Relaxed point defects in Cu2MgSiSe2S2 (Pmn21)

Each is one defect in a periodic cell, named by the atoms that it adds and removes. Nearby atoms may have rearranged, and its site needn't be the most stable one. Unless it was free, the lattice is the bulk crystal's, which may come from another functional.

Si in place of one S atom (Cu16Mg8S15Se16Si9, charge -2), relaxed in r2SCAN:
64
Lattice="7.7257 6.5995 -6.3449 7.7257 -6.5995 -6.3449 -7.7257 6.5995 -6.3449" pbc="T T T"
Se 7.668 5.61 -16.527
Cu 9.633 4.407 -15.783
Cu 5.791 4.334 -15.719
Se 7.714 1.343 -13.639
S 2.193 4.392 -13.615
Se 3.907 0.933 -13.514
S 5.615 4.347 -13.464
S 9.892 4.345 -13.513
S 2.109 10.963 -13.497
Se 11.593 0.974 -13.432
Se 3.84 7.6 -13.391
Mg 7.755 5.491 -12.892
Si 3.878 5.405 -12.76
Cu 2.012 2.267 -12.706
Mg 0.094 5.294 -12.681
Cu 9.69 2.25 -12.573
Cu 1.875 8.858 -12.598
Cu 5.745 2.233 -12.54
Se 3.888 -1.308 -10.499
Se 11.603 -1.287 -10.471
Si 1.765 2.448 -10.494
Se 3.912 5.395 -10.479
Se 7.704 -0.981 -10.312
S -1.869 2.176 -10.294
S 5.96 2.205 -10.283
S 9.432 2.227 -10.307
Se 7.734 5.598 -10.292
S -1.824 8.866 -10.343
S 1.683 8.887 -10.331
Se 0.059 5.651 -10.133
Mg 3.729 1.146 -9.655
Mg 3.807 7.78 -9.672
Mg 11.53 1.105 -9.615
Si 7.695 1.177 -9.576
Si 0.081 1.307 -9.645
Si -0.07 7.862 -9.591
Cu 9.615 -2.238 -9.52
Cu 5.825 -2.266 -9.409
Cu -1.877 4.298 -9.446
Cu 5.818 4.328 -9.432
Cu 9.63 4.344 -9.412
Cu 2.005 4.363 -9.35
Se 7.749 -5.291 -7.337
Se 7.712 1.155 -7.282
Se -0.039 1.281 -7.297
S -2.109 4.344 -7.171
S 5.655 4.391 -7.154
S 5.648 -2.261 -7.147
S 2.164 4.356 -7.115
Se 3.878 0.952 -7.036
Mg 0.022 5.493 -6.575
Si 3.905 -1.226 -6.411
Si -3.845 5.382 -6.432
Si 3.892 5.395 -6.404
Mg 7.761 5.54 -6.379
Cu 1.912 2.219 -6.269
Cu -1.948 2.255 -6.254
Cu 5.81 2.273 -6.279
Cu 5.796 -4.373 -6.212
Se 3.88 -1.338 -4.134
S -1.77 2.24 -3.994
S 1.702 2.222 -4
Mg 3.815 1.084 -3.387
Si -0.047 1.177 -3.262

Si in place of one S atom (Cu16Mg8S15Se16Si9, charge -1, atomic moments summing to 0.5 μB), relaxed in r2SCAN:
64
Lattice="7.7257 6.5995 -6.3449 7.7257 -6.5995 -6.3449 -7.7257 6.5995 -6.3449" pbc="T T T"
Se 7.656 5.597 -16.54
Cu 9.629 4.386 -15.786
Cu 5.796 4.294 -15.735
Se 7.747 1.302 -13.652
Se 3.963 0.926 -13.544
S 2.154 4.334 -13.529
S 5.601 4.343 -13.478
S 9.865 4.349 -13.517
S 2.109 10.973 -13.498
Se 11.606 0.969 -13.415
Se 3.832 7.565 -13.396
Mg 7.732 5.477 -12.858
Si 3.863 5.38 -12.745
Cu 2.105 2.146 -12.65
Cu 5.791 2.238 -12.581
Cu 9.699 2.251 -12.585
Cu 1.913 8.867 -12.595
Se 11.595 -1.314 -10.455
Se 3.861 -1.242 -10.495
Si 1.688 2.391 -10.485
Se 3.909 5.373 -10.465
S -1.76 8.824 -10.353
Se 7.71 -0.968 -10.268
S -1.895 2.212 -10.309
S 9.458 2.241 -10.32
S 6.013 2.264 -10.328
Se 7.737 5.627 -10.266
S 1.722 8.865 -10.331
Se 0.07 5.603 -10.179
Mg 3.853 1.227 -9.707
Mg 3.842 7.763 -9.652
Mg 11.521 1.08 -9.617
Si 7.722 1.206 -9.585
Si -0.055 1.257 -9.621
Si -0.013 7.814 -9.594
Cu 5.787 -2.233 -9.426
Cu 9.618 -2.242 -9.44
Cu -1.9 4.335 -9.436
Cu 5.831 4.363 -9.407
Cu 9.64 4.355 -9.417
Cu 2.024 4.281 -9.347
Se 7.761 -5.275 -7.323
Se 7.718 1.237 -7.297
Se -0.058 1.267 -7.292
S 5.624 -2.237 -7.16
S -2.119 4.331 -7.16
Se 3.845 0.972 -7.086
S 2.143 4.368 -7.102
S 5.634 4.379 -7.14
Mg -0.002 5.477 -6.515
Si 3.875 -1.211 -6.433
Mg 7.769 -1.191 -6.421
Si -3.849 5.382 -6.435
Si 3.882 5.391 -6.389
Mg 7.744 5.537 -6.408
Cu 1.897 2.23 -6.268
Cu 5.77 2.253 -6.278
Cu 5.793 -4.347 -6.234
Cu -1.97 2.238 -6.236
Se 3.871 -1.307 -4.154
S 1.708 2.247 -4
S -1.768 2.259 -3.981
Mg 3.833 1.112 -3.418
Si -0.032 1.208 -3.253

Si in place of one Se atom (Cu16Mg8S16Se15Si9, charge -2), relaxed in r2SCAN:
64
Lattice="7.7257 6.5995 -6.3449 7.7257 -6.5995 -6.3449 -7.7257 6.5995 -6.3449" pbc="T T T"
Se 7.724 5.668 -16.54
Cu 5.799 4.379 -15.744
Cu 9.651 4.383 -15.745
Se 7.726 1.386 -13.63
S 2.139 4.342 -13.548
S 5.61 4.362 -13.486
S 9.839 4.362 -13.488
S 2.065 10.965 -13.482
Se 3.861 0.949 -13.421
Se 11.587 0.949 -13.422
Se 3.838 7.556 -13.399
Si 3.854 5.366 -12.758
Mg 7.725 5.492 -12.836
Cu 5.766 2.249 -12.568
Cu 1.966 2.266 -12.57
Cu 9.684 2.252 -12.564
Cu 1.893 8.853 -12.577
Se 3.863 -1.265 -10.46
Se 11.589 -1.264 -10.459
Se 3.902 5.276 -10.482
Se 7.726 -0.969 -10.448
S 5.987 2.231 -10.306
S 9.463 2.231 -10.302
S -1.762 2.261 -10.305
S 1.762 2.262 -10.303
S -1.74 8.906 -10.319
S 1.738 8.907 -10.316
Si -0.001 5.556 -10.174
Se 7.724 5.64 -10.247
Mg 3.778 7.695 -9.677
Mg 3.866 1.136 -9.637
Si 7.725 1.124 -9.614
Mg 11.585 1.137 -9.637
Si 0 1.266 -9.582
Si -0.001 7.721 -9.614
Cu 5.89 -2.202 -9.466
Cu 9.561 -2.202 -9.468
Cu 5.842 4.331 -9.403
Cu 9.608 4.334 -9.405
Cu -1.843 4.479 -9.395
Cu 1.843 4.48 -9.396
Mg 0 5.445 -7.503
Se 7.725 -5.294 -7.278
Se 7.726 1.205 -7.328
Se -0.001 1.321 -7.285
S 5.586 -2.257 -7.201
Se 3.884 0.955 -7.053
S -2.229 4.275 -7.123
S 2.229 4.275 -7.124
S 5.661 4.366 -7.134
Si 3.871 -1.235 -6.412
Mg 7.726 -1.188 -6.355
Si -3.893 5.366 -6.397
Si 3.893 5.366 -6.396
Mg 7.726 5.506 -6.423
Cu 5.757 -4.336 -6.228
Cu -1.979 2.2 -6.19
Cu 1.977 2.202 -6.189
Cu 5.83 2.25 -6.236
Se 3.824 -1.323 -4.136
S -1.758 2.227 -3.939
S 1.757 2.226 -3.938
Mg 3.947 1.095 -3.331
Si -0.001 1.215 -3.222

Si in place of one Se atom (Cu16Mg8S16Se15Si9, charge -1, atomic moments summing to 0.6 μB), relaxed in r2SCAN:
64
Lattice="7.7257 6.5995 -6.3449 7.7257 -6.5995 -6.3449 -7.7257 6.5995 -6.3449" pbc="T T T"
Se 7.724 5.62 -16.545
Cu 5.784 4.368 -15.729
Cu 9.666 4.37 -15.73
Se 7.726 1.412 -13.624
S 2.119 4.339 -13.553
S 5.586 4.375 -13.466
S 9.865 4.375 -13.468
S 2.087 10.969 -13.496
Se 3.872 0.957 -13.417
Se 11.576 0.957 -13.418
Se 3.836 7.564 -13.399
Si 3.82 5.377 -12.758
Mg 7.726 5.476 -12.828
Cu 1.962 2.254 -12.594
Cu 5.757 2.267 -12.56
Cu 9.693 2.269 -12.557
Cu 1.904 8.865 -12.583
Se 3.876 -1.285 -10.464
Se 11.576 -1.285 -10.464
Se 7.724 -0.937 -10.467
Se 3.789 5.297 -10.459
S -1.752 2.214 -10.327
S 1.751 2.213 -10.325
S 5.98 2.254 -10.305
S 9.471 2.254 -10.303
S -1.748 8.893 -10.321
S 1.747 8.894 -10.32
Si 0 5.582 -10.179
Se 7.724 5.618 -10.238
Mg 3.821 7.733 -9.665
Mg 3.882 1.116 -9.641
Mg 11.569 1.116 -9.641
Si -0.001 1.209 -9.58
Si 7.725 1.159 -9.619
Si 0 7.786 -9.592
Cu 5.912 -2.196 -9.471
Cu 9.538 -2.195 -9.472
Cu -1.788 4.351 -9.387
Cu 1.788 4.351 -9.388
Cu 5.779 4.372 -9.428
Cu 9.671 4.374 -9.429
Se 7.725 -5.311 -7.287
Se 7.726 1.239 -7.332
Se 0 1.299 -7.291
Mg 0 5.474 -7.326
S 5.606 -2.259 -7.206
Se 3.887 0.965 -7.054
S -2.2 4.286 -7.119
S 2.199 4.285 -7.12
S 5.639 4.37 -7.149
Si 3.905 -1.222 -6.413
Mg 7.726 -1.161 -6.408
Si -3.888 5.376 -6.399
Si 3.887 5.376 -6.399
Mg 7.726 5.486 -6.437
Cu 5.761 -4.347 -6.251
Cu -1.968 2.196 -6.204
Cu 1.967 2.197 -6.202
Cu 5.821 2.263 -6.24
Se 3.937 -1.303 -4.114
S -1.742 2.234 -3.952
S 1.742 2.234 -3.951
Mg 3.904 1.133 -3.32
Si 0 1.206 -3.226

Si in place of one Cu atom (Cu15Mg8S16Se16Si9, charge +3), loosely relaxed in r2SCAN:
64
Lattice="7.7257 6.5995 -6.3449 7.7257 -6.5995 -6.3449 -7.7257 6.5995 -6.3449" pbc="T T T"
Se 7.72 5.606 -16.575
Cu 5.789 4.338 -15.781
Cu 9.628 4.319 -15.723
Se 7.711 1.266 -13.634
S 2.091 4.25 -13.472
S 9.812 4.339 -13.475
S 5.641 4.365 -13.52
S 2.095 10.953 -13.506
Se 11.62 0.959 -13.402
Se 3.844 1.069 -13.417
Se 3.837 7.529 -13.422
Mg 7.754 5.534 -12.826
Si 1.957 2.2 -12.71
Si 3.977 5.395 -12.703
Cu 9.676 2.225 -12.595
Cu 5.824 2.303 -12.582
Cu 1.967 8.853 -12.559
Se 11.568 -1.323 -10.478
S 1.769 2.234 -10.499
Se 3.903 5.297 -10.456
Se 3.825 -1.284 -10.436
S 9.491 2.246 -10.333
S -1.765 2.284 -10.327
S 6.027 2.258 -10.33
S -1.702 8.85 -10.325
S 1.757 8.837 -10.306
Se 7.729 -0.976 -10.207
Se 0.003 5.614 -10.243
Se 7.732 5.639 -10.209
Mg 11.574 1.092 -9.686
Mg 4.003 1.106 -9.593
Si -0.103 1.17 -9.627
Si 7.767 1.222 -9.583
Mg 3.864 7.73 -9.633
Si 0.02 7.802 -9.571
Cu 1.93 4.345 -9.49
Cu 9.617 -2.27 -9.398
Cu 5.807 -2.233 -9.428
Cu 5.831 4.333 -9.39
Cu 9.647 4.336 -9.426
Cu -1.916 4.388 -9.4
Se 0.012 1.362 -7.367
Se 7.747 -5.269 -7.256
Se 7.756 1.321 -7.301
S 5.56 -2.254 -7.177
S 2.117 4.359 -7.217
S 5.589 4.321 -7.149
S -2.165 4.423 -7.148
Se 3.857 0.963 -7.044
Mg 7.566 -1.046 -6.457
Si 3.823 -1.238 -6.406
Si 3.854 5.364 -6.421
Mg 7.685 5.357 -6.432
Mg 0.017 5.465 -6.449
Cu -1.968 2.287 -6.28
Cu 1.97 2.283 -6.285
Si -3.925 5.322 -6.345
Cu 5.745 -4.32 -6.218
Cu 5.79 2.22 -6.234
Se 3.857 -1.302 -4.121
S -1.733 2.262 -3.992
S 1.753 2.275 -4.02
Mg 3.893 1.145 -3.51
Si 0.027 1.234 -3.36

Si in place of one Cu atom (Cu15Mg8S16Se16Si9, charge +2, atomic moments summing to 0.6 μB), loosely relaxed in r2SCAN:
64
Lattice="7.7257 6.5995 -6.3449 7.7257 -6.5995 -6.3449 -7.7257 6.5995 -6.3449" pbc="T T T"
Se 7.709 5.589 -16.556
Cu 5.784 4.326 -15.77
Cu 9.638 4.318 -15.748
Se 7.734 1.291 -13.646
S 2.032 4.475 -13.581
Se 3.951 0.902 -13.537
S 5.567 4.341 -13.517
S 9.813 4.342 -13.493
S 2.1 10.942 -13.504
Se 11.651 0.972 -13.413
Se 3.87 7.582 -13.415
Si 3.89 5.425 -12.755
Mg 7.705 5.444 -12.782
Si 2.128 2.327 -12.659
Cu 9.706 2.228 -12.611
Cu 5.787 2.26 -12.6
Cu 1.961 8.843 -12.576
Se 3.831 -1.285 -10.474
Se 11.585 -1.297 -10.491
Se 3.848 5.287 -10.493
S 9.461 2.247 -10.352
Se 7.678 -0.955 -10.264
S -1.766 2.239 -10.297
S 1.697 2.187 -10.343
S 5.976 2.26 -10.344
S -1.706 8.847 -10.343
S 1.761 8.825 -10.322
Se -0.013 5.616 -10.235
Se 7.732 5.651 -10.172
Mg 11.551 1.113 -9.672
Mg 3.928 1.105 -9.6
Si 7.725 1.229 -9.612
Mg 3.867 7.708 -9.645
Si 0.018 7.808 -9.581
Cu 9.598 -2.198 -9.487
Si -0.094 1.147 -9.545
Cu 1.905 4.313 -9.464
Cu 5.788 -2.226 -9.417
Cu -1.911 4.344 -9.39
Cu 5.797 4.35 -9.42
Cu 9.643 4.328 -9.42
Se 0.008 1.268 -7.275
Se 7.736 1.348 -7.332
Se 7.844 -5.211 -7.22
S 5.571 -2.254 -7.165
S 2.126 4.362 -7.196
S 5.612 4.361 -7.161
S -2.127 4.322 -7.134
Se 3.863 0.959 -7.037
Mg 7.561 -1.004 -6.452
Mg 0.005 5.476 -6.5
Si 3.824 -1.245 -6.409
Si -3.879 5.299 -6.398
Si 3.868 5.382 -6.428
Mg 7.72 5.433 -6.431
Cu 1.96 2.276 -6.27
Cu 5.782 2.254 -6.253
Cu 5.804 -4.328 -6.205
Cu -1.929 2.226 -6.198
Se 3.86 -1.336 -4.131
S 1.773 2.284 -3.998
S -1.718 2.254 -3.931
Mg 3.905 1.105 -3.509
Si 0.055 1.249 -3.286

One Cu vacancy (Cu39Mg20S40Se40Si20, charge -1), relaxed in r2SCAN:
159
Lattice="15.4514 0 0 7.7257 -6.5995 -12.6898 7.7257 13.199 -6.3449" pbc="T T T"
Se 19.332 5.292 -16.824
Se 27.043 5.307 -16.821
S 17.195 2.245 -16.671
S 21.444 2.24 -16.667
S 24.923 2.243 -16.668
S 13.713 2.252 -16.669
Se 15.453 5.63 -16.583
Se 23.18 5.618 -16.587
Mg 19.247 7.733 -16.074
Mg 19.318 1.128 -15.996
Mg 27.046 1.122 -15.986
Mg 27.044 7.724 -16.001
Si 15.454 1.211 -15.939
Si 23.183 1.199 -15.933
Si 15.473 7.831 -15.923
Si 23.164 7.815 -15.942
Cu 21.27 4.344 -15.756
Cu 13.549 4.361 -15.758
Cu 17.367 4.359 -15.771
Cu 25.093 4.351 -15.758
Se 15.457 1.285 -13.652
Se 23.172 7.891 -13.653
Se 23.18 1.258 -13.647
Se 15.439 7.884 -13.625
S 9.885 -2.269 -13.495
S 21.067 -2.258 -13.485
S 13.337 -2.246 -13.486
S 17.578 -2.248 -13.494
S 17.581 4.35 -13.504
S 21.062 4.348 -13.496
S 13.332 4.36 -13.496
S 25.298 4.352 -13.494
Se 11.608 1.001 -13.408
Se 19.319 0.976 -13.411
Se 11.579 7.583 -13.408
Se 19.313 7.58 -13.448
Si 11.567 -1.213 -12.789
Si 19.33 -1.221 -12.763
Mg 23.24 -1.18 -12.831
Mg 15.447 -1.13 -12.826
Si 11.588 5.39 -12.764
Si 19.319 5.398 -12.778
Mg 15.459 5.475 -12.834
Mg 23.178 5.478 -12.831
Cu 13.446 -4.389 -12.61
Cu 17.397 -4.357 -12.591
Cu 21.304 -4.395 -12.598
Cu 17.403 2.249 -12.592
Cu 21.239 2.24 -12.594
Cu 25.123 2.241 -12.593
Cu 13.515 2.256 -12.588
Cu 13.498 8.849 -12.581
Cu 17.402 8.838 -12.592
Cu 21.217 8.847 -12.597
Cu 25.116 8.856 -12.588
Se 11.578 -1.279 -10.489
Se 19.316 -1.293 -10.476
Se 11.588 5.314 -10.475
Se 19.318 5.317 -10.487
S 9.419 -4.36 -10.364
S 13.7 -4.36 -10.334
S 17.188 -4.353 -10.324
S 21.428 -4.361 -10.316
S 9.465 2.25 -10.326
S 17.197 2.247 -10.328
S 21.436 2.25 -10.329
S 13.714 2.252 -10.325
S 13.711 8.849 -10.318
S 17.197 8.848 -10.325
S 21.437 8.854 -10.33
S 24.92 8.855 -10.323
Se 7.73 -0.982 -10.232
Se 15.447 -0.982 -10.237
Se 15.451 5.616 -10.243
Se 23.178 5.621 -10.243
Mg 11.589 1.116 -9.664
Mg 19.319 1.118 -9.658
Mg 19.319 7.727 -9.658
Si 7.724 1.205 -9.594
Si 15.453 1.211 -9.593
Mg 11.589 7.73 -9.649
Si 15.455 7.81 -9.594
Si 23.179 7.817 -9.595
Cu 9.652 -2.299 -9.422
Cu 13.518 -2.254 -9.429
Cu 21.266 -2.255 -9.411
Cu 17.365 -2.246 -9.41
Cu 9.639 4.353 -9.41
Cu 13.536 4.354 -9.41
Cu 17.371 4.354 -9.421
Cu 21.262 4.353 -9.415
Cu 9.643 10.962 -9.402
Cu 13.535 10.955 -9.41
Cu 17.37 10.955 -9.416
Cu 21.269 10.957 -9.405
Se 7.722 1.286 -7.304
Se 15.453 1.291 -7.308
Se 7.729 7.887 -7.309
Se 15.463 7.88 -7.308
S 9.853 -2.254 -7.155
S 13.333 -2.242 -7.159
S 17.583 4.358 -7.16
S 21.063 4.352 -7.153
S 17.586 10.957 -7.154
S 5.602 -2.245 -7.145
S 17.571 -2.237 -7.146
Se 11.585 0.98 -7.072
Se 19.314 0.982 -7.074
S 9.85 4.35 -7.148
S 13.334 4.353 -7.149
Se 11.591 7.58 -7.062
Se 19.327 7.59 -7.071
S 13.349 10.936 -7.148
S 9.853 10.958 -7.141
S 21.088 10.979 -7.141
Mg 7.733 -1.131 -6.488
Mg 15.45 -1.118 -6.462
Mg 7.729 5.477 -6.48
Mg 15.46 5.469 -6.474
Mg 15.455 12.077 -6.486
Mg 7.76 12.187 -6.496
Si 11.588 -1.214 -6.422
Si 19.316 -1.204 -6.407
Si 11.593 5.388 -6.415
Si 19.324 5.394 -6.42
Si 11.609 12.004 -6.429
Si 19.331 11.992 -6.419
Cu 5.775 2.246 -6.235
Cu 9.669 2.246 -6.239
Cu 13.503 2.245 -6.244
Cu 17.399 2.254 -6.249
Cu 13.516 8.836 -6.24
Cu 9.675 8.857 -6.245
Cu 17.406 8.853 -6.244
Cu 21.243 8.866 -6.245
Se 3.866 -1.268 -4.122
Se 11.593 -1.286 -4.133
Se 11.591 5.312 -4.129
Se 19.318 5.312 -4.139
S 5.967 2.236 -3.973
S 9.465 2.245 -3.975
S 13.701 2.249 -3.985
S 17.185 2.239 -3.995
Se 7.727 -0.98 -3.898
Se 15.451 -0.974 -3.889
Se 7.722 5.615 -3.895
Se 15.459 5.609 -3.894
Mg 11.595 1.127 -3.298
Mg 3.835 1.134 -3.203
Si 7.716 1.213 -3.244
Si 15.44 1.221 -3.204
Cu 5.807 4.344 -3.058
Cu 13.539 4.349 -3.057
Cu 17.383 4.339 -3.05
Cu 9.64 4.353 -3.066
Se 7.714 1.294 -0.96
Se 15.574 1.386 -0.966
Se 11.604 0.988 -0.709
Se 3.768 0.978 -0.645
